Relaxed structures: R-3m LaCuO2(11-20) on P-1 In4Sn3O12(001)

2 cells of LaCuO2(11-20) on 2 of In4Sn3O12(001), with [1-10-1] along [100]; the film is strained by +4.5% and −2.2% in the plane and −1.1% along its normal. The learned potential PET-MAD placed the film on the substrate, for up to three pairs of terminations. DFT then relaxed up to 6 Å on each side of the interface, with the rest of the substrate held and the rest of the film rigid, and the same atoms of each slab alone.

The interface (20 Cu, 32 In, 20 La, 136 O and 24 Sn atoms), relaxed in r2SCAN+rVV10:
232
Lattice="6.1776 0 0 -2.0219 12.367 0 0 0 56" pbc="T T F"
O 4.108 0.141 6.846
O 3.097 6.325 6.846
Sn 4.193 1.909 7.592
O 2.309 2.599 7.62
Sn 3.182 8.092 7.592
O 1.298 8.782 7.62
O 4.797 3.777 7.741
O 3.786 9.961 7.741
In 2.399 4.721 8.023
In 1.388 10.905 8.023
O 0.556 5.727 8.401
O -0.455 11.91 8.401
In 1.3 1.475 9.186
O 5.33 1.602 9.227
In 0.289 7.658 9.186
O 4.319 7.786 9.227
Sn -0.599 4.452 9.583
Sn -1.61 10.636 9.583
O 1.194 3.542 9.846
O 3.56 5.099 9.752
O 0.183 9.726 9.846
O 2.549 11.283 9.752
O 2.895 1.539 10.704
O 1.884 7.723 10.704
O 0.524 0.039 10.812
O -0.487 6.222 10.812
Sn 4.699 0.647 10.939
Sn 3.689 6.831 10.939
O 4.914 3.483 11.337
O 3.903 9.666 11.337
In 2.749 3.615 11.393
In 1.738 9.799 11.393
O 2.516 5.556 12.187
O 1.505 11.74 12.187
In 1.679 0.572 12.491
In 0.668 6.755 12.491
O 5.306 1.214 12.826
O 1.407 2.712 12.757
O 4.295 7.397 12.826
O 0.396 8.895 12.757
Sn -0.502 3.192 13.266
Sn -1.513 9.376 13.266
O -0.276 5.202 13.645
O -1.287 11.385 13.645
O 3.74 3.563 13.891
O 2.729 9.746 13.891
In 3.545 5.768 14.08
In 2.533 11.951 14.08
O 2.712 0.825 14.399
O 1.702 7.008 14.399
Sn 2.403 2.673 15.205
O 0.315 2.927 15.152
Sn 1.392 8.856 15.205
O -0.696 9.111 15.152
In 0.419 5.586 15.687
In -0.592 11.77 15.687
O 5.528 0.025 15.869
O 2.308 4.69 15.865
O 4.517 6.209 15.869
O 1.297 10.873 15.865
O 1.651 1.329 16.762
O 3.86 2.848 16.766
O 0.64 7.512 16.762
O 2.849 9.031 16.766
In 5.749 1.951 16.943
In 4.738 8.135 16.943
Sn 3.765 4.865 17.425
Sn 2.754 11.048 17.425
O -0.325 4.611 17.478
O -1.336 10.794 17.478
O 4.466 0.529 18.231
O 3.455 6.713 18.231
In 2.623 1.77 18.55
In 1.612 7.953 18.55
O 2.428 3.975 18.739
O 1.417 10.158 18.739
O 0.267 2.336 18.986
O -0.744 8.519 18.986
Sn 0.493 4.346 19.364
Sn -0.518 10.529 19.364
O 1.873 0.14 19.804
O 0.862 6.324 19.804
O 4.761 4.826 19.873
O 3.75 11.009 19.873
In 5.5 0.783 20.139
In 4.489 6.966 20.139
O 3.639 1.979 20.451
O 2.628 8.162 20.451
In 3.416 3.92 21.221
In 2.405 10.104 21.221
O 1.243 4.09 21.285
O 0.232 10.274 21.285
Sn 2.484 0.665 21.73
Sn 1.473 6.848 21.73
O 0.477 1.328 21.832
O -0.534 7.511 21.832
O 3.305 6 21.878
O 2.294 12.183 21.878
O 4.946 3.953 22.83
O 3.935 10.136 22.83
O 2.607 2.441 22.876
O 1.596 8.625 22.876
Sn 0.6 3.104 22.978
Sn -0.411 9.287 22.978
O 0.83 5.862 23.424
O -0.181 12.046 23.424
In 4.834 6.032 23.487
In 3.823 12.216 23.487
O 5.623 1.79 24.258
O 4.612 7.973 24.258
In 3.762 2.986 24.57
In 2.751 9.17 24.57
O 3.49 5.126 24.835
O 2.479 11.31 24.835
O 1.211 3.628 24.904
O 0.2 9.812 24.904
Sn 1.587 5.621 25.335
Sn 0.564 11.797 25.341
O 2.842 1.417 25.748
O 1.84 7.607 25.729
O -0.359 5.991 25.918
O -1.385 12.164 25.901
In 0.447 2 26.108
In -0.513 8.185 26.146
O 4.739 3.233 26.525
O 3.772 9.38 26.511
Sn 4.482 5.106 27.221
O 2.427 5.337 27.22
Sn 3.451 11.243 27.208
O 1.395 11.441 27.201
O 5.354 0.921 27.836
In 3.467 1.8 27.876
O 1.433 2.487 27.858
In 2.557 7.994 27.871
O 0.534 8.552 27.92
O 4.421 7.106 27.958
O -1.253 11.383 28.622
O -0.244 5.202 28.686
O 3.661 3.748 29.026
In 1.662 4.421 29.008
O 2.691 9.969 29.022
In 0.672 10.622 29.047
Sn 0.648 1.128 29.262
Sn -0.202 7.29 29.433
O 2.614 0.665 29.599
O 1.777 6.745 29.745
O -0.49 9.143 30.237
O 0.543 2.992 30.285
In 4.983 4.252 30.571
In 4.087 10.519 30.616
O 5.91 0.26 30.812
O 5.041 6.357 30.926
La 3.129 7.08 32.098
O 2.929 9.527 32.106
Cu 1.217 10.221 32.137
O 3.537 4.443 32.278
O -0.435 10.978 32.266
La 1.443 1.02 32.366
Cu 5.02 3.617 33.004
O 0.435 2.889 33.25
O 1.826 6.502 34.006
Cu 0.099 7.101 34.013
O 4.553 7.705 33.975
O 6.116 0.164 34.143
La 4.407 10.189 34.108
Cu 4.451 0.933 34.224
La 2.099 4.078 34.214
O 2.774 1.637 34.266
La 1.214 0.958 36.039
O 3.617 4.747 36.019
La 3.274 7.142 36.002
O 2.974 9.544 36
Cu 1.276 10.206 36.017
O -0.423 10.857 36.026
Cu 5.299 4.046 36.053
O 0.812 3.374 36.188
O 6.025 0.264 37.935
Cu 4.324 0.941 37.931
O 2.624 1.616 37.932
La 2.275 4.031 37.934
O 1.925 6.448 37.935
Cu 0.225 7.125 37.931
O 4.702 7.8 37.932
La 4.353 10.215 37.934
La 1.236 0.939 39.829
O 0.886 3.356 39.831
Cu 5.363 4.033 39.826
O 3.663 4.708 39.828
La 3.314 7.123 39.829
O 2.964 9.539 39.831
Cu 1.264 10.216 39.826
O -0.437 10.891 39.828
O 6.025 0.264 41.726
Cu 4.324 0.941 41.721
O 2.624 1.616 41.723
La 2.275 4.031 41.724
O 1.925 6.448 41.726
Cu 0.225 7.125 41.721
O 4.702 7.8 41.723
La 4.353 10.215 41.724
La 1.236 0.939 43.62
O 0.886 3.356 43.621
Cu 5.363 4.033 43.617
O 3.663 4.708 43.618
La 3.314 7.123 43.62
O 2.964 9.539 43.621
Cu 1.264 10.216 43.617
O -0.437 10.891 43.618
O 6.029 0.26 45.494
Cu 4.322 0.942 45.507
O 2.615 1.621 45.495
La 2.279 4.03 45.476
O 1.929 6.443 45.494
Cu 0.223 7.125 45.507
O 4.693 7.804 45.495
La 4.357 10.213 45.476
O 0.911 3.415 47.445
Cu 5.372 4.04 47.407
O 3.654 4.657 47.435
O 2.989 9.599 47.445
Cu 1.272 10.223 47.407
O -0.446 10.841 47.435
La 1.225 0.942 47.457
La 3.303 7.125 47.457
Cu 4.323 0.929 48.957
O 2.748 1.817 49.046
Cu 0.224 7.113 48.957
O 4.826 8 49.046
O 5.895 0.036 49.05
O 1.795 6.22 49.05
La 2.298 4.024 49.199
La 4.375 10.208 49.199

The strained slab of R-3m LaCuO2(11-20) alone (20 Cu, 20 La and 40 O atoms), relaxed in r2SCAN+rVV10:
80
Lattice="6.1776 0 0 -2.0219 12.367 0 0 0 30.24" pbc="T T F"
La 1.274 0.93 6.707
La 3.351 7.114 6.706
O 0.727 3.125 6.841
O 3.777 4.888 6.843
O 2.804 9.309 6.841
O -0.324 11.07 6.842
Cu 5.341 4.006 6.906
Cu 1.24 10.189 6.905
O 6.033 0.319 8.434
La 2.236 4.042 8.426
O 1.933 6.502 8.434
La 4.312 10.226 8.425
Cu 4.335 0.962 8.472
O 2.629 1.583 8.458
Cu 0.234 7.145 8.472
O 4.706 7.767 8.457
La 1.226 0.942 10.406
O 0.86 3.35 10.399
Cu 5.341 4.029 10.372
O 3.646 4.713 10.39
La 3.304 7.125 10.406
O 2.938 9.534 10.399
Cu 1.241 10.212 10.372
O -0.454 10.897 10.39
O 6.012 0.267 12.278
Cu 4.312 0.944 12.274
O 2.611 1.619 12.275
La 2.262 4.034 12.277
O 1.912 6.451 12.278
Cu 0.212 7.128 12.274
O 4.689 7.803 12.275
La 4.34 10.218 12.277
La 1.223 0.942 14.172
O 0.874 3.359 14.174
Cu 5.351 4.036 14.169
O 3.65 4.711 14.171
La 3.301 7.126 14.172
O 2.951 9.543 14.174
Cu 1.251 10.219 14.169
O -0.449 10.894 14.171
O 6.012 0.267 16.069
Cu 4.312 0.944 16.064
O 2.611 1.619 16.066
La 2.262 4.034 16.067
O 1.912 6.451 16.069
Cu 0.212 7.128 16.064
O 4.689 7.803 16.066
La 4.34 10.218 16.067
La 1.223 0.942 17.963
O 0.874 3.359 17.964
Cu 5.351 4.036 17.96
O 3.65 4.711 17.961
La 3.301 7.126 17.963
O 2.951 9.543 17.964
Cu 1.251 10.219 17.96
O -0.449 10.894 17.961
O 6.016 0.263 19.837
O 2.603 1.624 19.839
La 2.266 4.033 19.819
O 1.917 6.446 19.837
O 4.68 7.807 19.839
La 4.344 10.216 19.819
Cu 4.31 0.945 19.85
Cu 0.21 7.128 19.85
Cu 5.359 4.043 21.75
Cu 1.26 10.226 21.75
La 1.212 0.945 21.8
O 0.898 3.419 21.788
O 3.642 4.661 21.779
La 3.29 7.129 21.8
O 2.976 9.602 21.788
O -0.458 10.844 21.779
Cu 4.311 0.932 23.3
Cu 0.211 7.116 23.3
O 5.883 0.039 23.393
O 2.736 1.82 23.389
O 1.783 6.223 23.393
O 4.814 8.003 23.389
La 2.285 4.028 23.543
La 4.363 10.211 23.543

The interface (20 Cu, 32 In, 20 La, 136 O and 24 Sn atoms), relaxed in r2SCAN+rVV10:
232
Lattice="6.1776 0 0 -2.0219 12.367 0 0 0 56" pbc="T T F"
O 0.221 0.258 7.357
O -0.79 6.441 7.357
O 2.888 1.635 7.488
O 1.877 7.819 7.488
Sn 4.743 1.059 7.892
Sn 3.732 7.242 7.892
O 5.003 3.173 8.088
O 3.991 9.357 8.088
In 2.939 3.551 8.396
In 1.928 9.735 8.396
O 2.593 5.561 8.698
O 1.582 11.745 8.698
In 1.584 0.534 8.932
In 0.573 6.718 8.932
O 1.408 2.676 9.49
O 0.397 8.859 9.49
O 5.301 1.22 9.86
O 4.29 7.404 9.86
Sn -0.455 3.22 10.021
Sn -1.466 9.403 10.021
O -0.201 5.202 10.258
O -1.212 11.386 10.258
O 3.719 3.621 10.579
O 2.708 9.805 10.579
In 3.414 5.779 10.838
In 2.403 11.963 10.838
O 2.637 0.814 11.027
O 1.626 6.997 11.027
Sn 2.393 2.646 11.898
O 0.324 3.021 11.91
Sn 1.382 8.829 11.898
O -0.687 9.204 11.91
In 0.395 5.579 12.339
In -0.616 11.762 12.339
O 5.528 0.025 12.556
O 2.308 4.69 12.552
O 4.517 6.209 12.556
O 1.297 10.873 12.552
O 1.651 1.329 13.449
O 0.64 7.512 13.449
O 3.86 2.848 13.453
O 2.849 9.031 13.453
In 5.749 1.951 13.63
In 4.738 8.135 13.63
Sn 3.765 4.865 14.112
Sn 2.754 11.048 14.112
O -0.325 4.611 14.166
O -1.336 10.794 14.166
O 4.466 0.529 14.918
O 3.455 6.713 14.918
In 2.623 1.77 15.238
In 1.612 7.953 15.238
O 2.428 3.975 15.427
O 1.417 10.158 15.427
O 0.267 2.336 15.673
O -0.744 8.519 15.673
Sn 0.493 4.346 16.051
Sn -0.518 10.529 16.051
O 1.873 0.14 16.492
O 0.862 6.324 16.492
O 4.761 4.826 16.561
O 3.75 11.009 16.561
In 5.5 0.783 16.826
In 4.489 6.966 16.826
O 3.639 1.979 17.138
O 2.628 8.162 17.138
In 3.416 3.92 17.908
In 2.405 10.104 17.908
O 1.243 4.09 17.972
O 0.232 10.274 17.972
Sn 2.484 0.665 18.418
Sn 1.473 6.848 18.418
O 0.477 1.328 18.52
O -0.534 7.511 18.52
O 3.305 6 18.566
O 2.294 12.183 18.566
O 4.946 3.953 19.517
O 3.935 10.136 19.517
O 2.607 2.441 19.563
O 1.596 8.625 19.563
Sn 0.6 3.104 19.665
Sn -0.411 9.287 19.665
O 0.83 5.862 20.111
O -0.181 12.046 20.111
In 4.834 6.032 20.175
In 3.823 12.216 20.175
O 5.623 1.79 20.945
O 4.612 7.973 20.945
In 3.762 2.986 21.257
In 2.751 9.17 21.257
O 3.49 5.126 21.522
O 2.479 11.31 21.522
O 1.211 3.628 21.591
O 0.2 9.812 21.591
Sn 1.58 5.607 22.031
Sn 0.569 11.79 22.031
O 2.817 1.433 22.41
O 1.806 7.616 22.41
O -0.355 5.978 22.656
O -1.366 12.161 22.656
In 0.461 1.999 22.845
In -0.55 8.183 22.845
O 4.795 3.239 23.164
O 3.784 9.423 23.164
O 2.398 5.342 23.917
O 1.387 11.525 23.917
Sn 4.486 5.087 23.971
Sn 3.475 11.271 23.971
In 3.513 1.818 24.453
In 2.502 8.001 24.453
O 5.402 0.921 24.63
O 1.433 2.44 24.634
O 4.391 7.104 24.63
O 0.422 8.623 24.634
O 3.745 3.752 25.527
O -0.222 5.254 25.519
O 2.724 9.926 25.538
O -1.251 11.421 25.535
In 1.677 4.369 25.721
In 0.652 10.537 25.718
O 2.756 0.764 26.143
Sn 0.689 1.119 26.145
O 1.739 7.006 26.243
Sn -0.328 7.282 26.161
O 0.416 2.959 27.035
O -0.578 9.093 27.08
In 4.778 4.215 27.308
In 3.773 10.307 27.306
O 5.562 0.168 27.478
O 4.569 6.366 27.507
O 2.341 4.746 27.765
O 1.271 10.943 27.774
Sn 3.575 0.563 27.985
Sn 2.596 6.732 28.096
O 4.04 2.523 28.304
O 2.885 8.741 28.418
O 1.733 1.118 28.551
O 0.771 7.185 28.826
In 1.425 3.226 29.007
In 0.468 9.385 29.05
O -1.591 10.614 29.364
O -0.514 4.364 29.466
In 0.194 0.234 29.587
O 4.26 0.513 29.92
O 3.349 6.678 30.017
In -0.713 6.407 30.053
Sn 4.514 2.704 30.305
Sn 3.452 8.875 30.422
O 2.816 3.721 30.505
O -0.783 8.512 30.546
O 0.252 2.071 30.591
O 1.79 9.993 30.67
La 2.073 5.486 31.939
O -0.019 6.373 32.114
La 1.679 11.903 32.056
O 4.138 1.911 32.182
O 3.064 8.137 32.288
Cu 4.577 7.129 32.799
Cu 2.841 2.783 33.157
O 1.333 3.776 33.324
O 3.556 11.863 33.341
Cu -0.972 11.233 33.642
La 1.15 8.343 33.718
La -0.223 2.104 33.753
O 0.745 10.745 33.886
O 2.149 6.291 34.209
O 4.915 4.054 34.357
Cu 3.648 5.291 34.453
O 4.312 1.268 35.489
La 0.541 5.036 35.508
Cu 4.39 8.162 35.456
O 2.711 8.928 35.511
Cu 2.626 1.938 35.612
O -0.076 7.552 35.593
La 2.464 11.292 35.634
O 0.942 2.553 35.85
La 5.534 2.008 37.49
O 5.184 4.424 37.492
Cu 3.484 5.101 37.487
O 1.784 5.776 37.488
La 1.435 8.191 37.49
O 1.085 10.608 37.492
Cu -0.616 11.285 37.487
O 3.861 11.96 37.488
O 4.146 1.333 39.387
Cu 2.445 2.01 39.383
O 0.745 2.684 39.384
La 0.396 5.1 39.385
O 0.046 7.516 39.387
Cu 4.523 8.193 39.383
O 2.823 8.868 39.384
La 2.473 11.283 39.385
La 5.534 2.008 41.281
O 5.184 4.424 41.282
Cu 3.484 5.101 41.278
O 1.784 5.776 41.279
La 1.435 8.191 41.281
O 1.085 10.608 41.282
Cu -0.616 11.285 41.278
O 3.861 11.96 41.279
O 4.146 1.333 43.178
Cu 2.445 2.01 43.173
O 0.745 2.684 43.174
La 0.396 5.1 43.176
O 0.046 7.516 43.178
Cu 4.523 8.193 43.173
O 2.823 8.868 43.174
La 2.473 11.283 43.176
La 5.538 2.006 45.032
La 1.438 8.19 45.032
O 5.189 4.42 45.051
Cu 3.482 5.102 45.063
O 1.775 5.781 45.052
O 1.089 10.604 45.051
Cu -0.618 11.285 45.063
O 3.853 11.965 45.052
O 4.17 1.392 47.001
Cu 2.454 2.016 46.963
O 0.736 2.634 46.992
La 0.384 5.102 47.013
O 0.07 7.576 47.001
Cu 4.532 8.2 46.963
O 2.814 8.818 46.992
La 2.462 11.286 47.013
Cu 3.483 5.089 48.513
Cu -0.617 11.273 48.513
O 5.055 4.196 48.606
O 1.908 5.977 48.603
O 0.955 10.38 48.606
O 3.986 12.161 48.603
La 5.557 2.001 48.756
La 1.457 8.185 48.756

The interface (20 Cu, 32 In, 20 La, 136 O and 24 Sn atoms), relaxed in r2SCAN+rVV10:
232
Lattice="6.1776 0 0 -2.0219 12.367 0 0 0 56" pbc="T T F"
O 4.447 5.146 7.056
O 3.436 11.33 7.056
O 1.806 0.513 7.311
O 0.795 6.696 7.311
In 2.718 5.996 7.443
In 1.707 12.18 7.443
O 3.906 2.102 7.856
O 2.895 8.286 7.856
Sn 1.921 2.302 8.232
Sn 0.911 8.485 8.232
O 1.469 4.237 8.382
O 0.458 10.421 8.382
In -0.515 5.463 8.673
In -1.526 11.647 8.673
O 0.368 1.51 9.252
O -0.643 7.693 9.252
O 3.297 6.157 9.526
O 2.286 12.341 9.526
Sn 4.653 1.959 9.771
Sn 3.642 8.143 9.771
O 4.99 3.924 10.125
O 3.979 10.108 10.125
O 2.67 2.463 10.232
O 1.659 8.646 10.232
In 2.342 4.613 10.526
In 1.331 10.797 10.526
O 0.511 5.729 10.742
O -0.5 11.912 10.742
In 1.315 1.469 11.594
In 0.303 7.653 11.594
O 5.338 1.75 11.704
O 4.327 7.933 11.704
Sn -0.62 4.428 12.065
Sn -1.631 10.612 12.065
O 1.222 3.585 12.231
O 3.56 5.096 12.185
O 0.211 9.768 12.231
O 2.549 11.28 12.185
O 0.524 0.026 13.229
O 2.863 1.538 13.183
O -0.486 6.21 13.229
O 1.852 7.721 13.183
Sn 4.695 0.689 13.331
Sn 3.684 6.873 13.331
O 4.925 3.447 13.777
In 2.752 3.617 13.84
O 3.914 9.631 13.777
In 1.741 9.801 13.84
O 2.529 5.559 14.61
O 1.518 11.742 14.61
In 1.679 0.572 14.922
In 0.668 6.755 14.922
O 1.407 2.712 15.188
O 0.396 8.895 15.188
O 5.306 1.214 15.257
O 4.295 7.397 15.257
Sn -0.502 3.192 15.697
Sn -1.513 9.376 15.697
O -0.276 5.202 16.075
O -1.287 11.385 16.075
O 3.74 3.563 16.322
O 2.729 9.746 16.322
In 3.545 5.768 16.511
In 2.533 11.951 16.511
O 2.712 0.825 16.83
O 1.702 7.008 16.83
Sn 2.403 2.673 17.636
O 0.315 2.927 17.583
Sn 1.392 8.856 17.636
O -0.696 9.111 17.583
In 0.419 5.586 18.118
In -0.592 11.77 18.118
O 5.528 0.025 18.3
O 2.308 4.69 18.296
O 4.517 6.209 18.3
O 1.297 10.873 18.296
O 1.651 1.329 19.193
O 3.86 2.848 19.197
O 0.64 7.512 19.193
O 2.849 9.031 19.197
In 5.749 1.951 19.374
In 4.738 8.135 19.374
O -0.325 4.611 19.909
Sn 3.765 4.865 19.856
O -1.336 10.794 19.909
Sn 2.754 11.048 19.856
O 4.466 0.529 20.662
O 3.455 6.713 20.662
In 2.623 1.77 20.981
In 1.612 7.953 20.981
O 2.428 3.975 21.17
O 1.417 10.158 21.17
O 0.267 2.336 21.417
O -0.744 8.519 21.417
Sn 0.493 4.346 21.795
Sn -0.518 10.529 21.795
O 1.873 0.14 22.235
O 0.862 6.324 22.235
O 4.761 4.826 22.304
O 3.75 11.009 22.304
In 5.5 0.783 22.57
In 4.489 6.966 22.57
O 3.639 1.979 22.882
O 2.628 8.162 22.882
In 3.416 3.92 23.652
O 1.243 4.09 23.716
In 2.405 10.104 23.652
O 0.232 10.274 23.716
Sn 2.484 0.665 24.161
Sn 1.473 6.848 24.161
O 0.477 1.328 24.263
O 3.305 6 24.309
O -0.534 7.511 24.263
O 2.294 12.183 24.309
O 2.593 2.462 25.311
O 4.93 3.946 25.285
O 1.61 8.626 25.267
O 3.949 10.152 25.255
Sn 0.592 3.109 25.424
Sn -0.396 9.283 25.397
O 0.834 5.792 25.79
In 4.846 6.059 25.873
O -0.169 12.076 25.869
In 3.842 12.232 25.937
O 5.616 1.8 26.744
O 4.665 7.979 26.702
In 2.835 9.164 26.919
In 3.763 2.897 27.006
O 3.509 5.106 27.271
O 0.199 9.822 27.275
O 2.478 11.291 27.283
O 1.137 3.631 27.389
Sn 1.538 5.595 27.708
Sn 0.503 11.781 27.83
O 1.878 7.595 27.919
O 2.706 1.461 28.162
O -0.342 6.09 28.272
O -1.428 12.096 28.364
In 0.443 1.94 28.711
In -0.355 8.31 28.662
O 4.641 3.353 29.045
O 3.816 9.364 28.971
Sn 4.306 5.268 29.275
Sn 3.17 11.29 29.442
O 2.327 5.522 29.615
O 1.18 11.2 29.613
O 5.031 0.92 29.888
In 2.694 7.8 29.922
In 3.32 2.054 30.266
O 4.527 6.929 30.413
O 0.83 8.348 30.369
O 1.314 2.009 30.614
O 3.466 11.026 31.454
O 4.273 2.913 32.046
La 5.817 0.947 32.179
Cu -1.34 10.124 32.185
La 0.284 7.092 32.281
Cu 2.783 3.989 32.357
O 1.253 4.949 32.568
O -0.043 9.291 33.016
O 4.003 0.282 33.8
O 2.112 7.754 33.816
La 1.86 10.172 33.865
Cu 2.335 1.016 34.025
La -0.249 3.984 34.012
Cu 3.726 6.984 34.072
O 0.611 1.634 34.182
O -0.786 6.297 34.265
O 1.246 4.613 35.843
Cu -1.095 10.119 35.843
O 3.368 10.749 35.785
La 5.16 0.802 35.887
O 4.632 3.205 35.929
Cu 2.935 3.894 35.855
La 0.924 7.064 35.875
O 0.632 9.506 35.903
O 3.698 0.167 37.765
Cu 1.997 0.844 37.761
O 0.297 1.519 37.762
La -0.052 3.934 37.764
O -0.402 6.35 37.765
Cu 4.075 7.027 37.761
O 2.374 7.702 37.762
La 2.025 10.117 37.764
La 5.086 0.842 39.659
O 4.737 3.259 39.661
Cu 3.036 3.935 39.656
O 1.336 4.61 39.657
La 0.987 7.025 39.659
O 0.637 9.442 39.661
Cu -1.064 10.119 39.656
O 3.414 10.794 39.657
O 3.698 0.167 41.556
Cu 1.997 0.844 41.551
O 0.297 1.519 41.553
La -0.052 3.934 41.554
O -0.402 6.35 41.556
Cu 4.075 7.027 41.551
O 2.374 7.702 41.553
La 2.025 10.117 41.554
La 5.086 0.842 43.45
Cu 3.036 3.935 43.447
O 1.336 4.61 43.448
La 0.987 7.025 43.45
Cu -1.064 10.119 43.447
O 3.414 10.794 43.448
O 4.737 3.259 43.451
O 0.637 9.442 43.451
O 3.702 0.162 45.324
Cu 1.995 0.844 45.337
O 0.288 1.523 45.325
La -0.048 3.932 45.306
O -0.398 6.346 45.324
Cu 4.073 7.028 45.337
O 2.366 7.707 45.325
La 2.029 10.116 45.306
Cu 3.045 3.942 47.237
Cu -1.055 10.126 47.237
La 5.075 0.845 47.287
O 4.761 3.318 47.275
O 1.327 4.56 47.265
La 0.975 7.028 47.287
O 0.661 9.502 47.275
O 3.405 10.744 47.265
Cu 1.996 0.832 48.787
Cu 4.074 7.015 48.787
O 0.421 1.719 48.876
O -0.532 6.122 48.88
O 2.499 7.903 48.876
O 1.546 12.306 48.88
La -0.03 3.927 49.029
La 2.048 10.111 49.029
